Relaxed structures: P63/mmc Ru(0001) on Fm-3m Rh(111)

1 cell of Ru(0001) on 1 of Rh(111), with [2-1-10] along [10-1]; the film is strained by −0.6% and −0.6% in the plane and +0.4% along its normal. The learned potential PET-MAD placed the film on the substrate, for up to three pairs of terminations. DFT then relaxed up to 6 Å on each side of the interface, with the rest of the substrate held and the rest of the film rigid, and the same atoms of each slab alone.

The interface (Rh6Ru6), relaxed in r2SCAN+rVV10:
12
Lattice="2.6831 0 0 -1.3416 2.3237 0 0 0 38.4" pbc="T T F"
Rh 1.344 0.774 7.394
Rh 0.001 1.547 9.533
Rh 0.006 0.005 11.696
Rh 1.347 0.779 13.888
Rh 0.012 1.549 16.067
Rh 0 0.007 18.281
Ru -0.002 1.557 20.433
Ru 0.001 0.006 22.52
Ru -0.009 1.561 24.656
Ru 0.007 0.002 26.789
Ru 0.008 1.553 28.946
Ru 0.009 0.002 31.005

The strained slab of P63/mmc Ru(0001) alone (Ru6), relaxed in r2SCAN+rVV10:
6
Lattice="2.6831 0 0 -1.3416 2.3237 0 0 0 24" pbc="T T F"
Ru 0.003 1.554 6.747
Ru 0.006 0.003 8.791
Ru 0 1.556 10.925
Ru 0.004 0.004 13.061
Ru 0.005 1.555 15.218
Ru 0.006 0.004 17.276
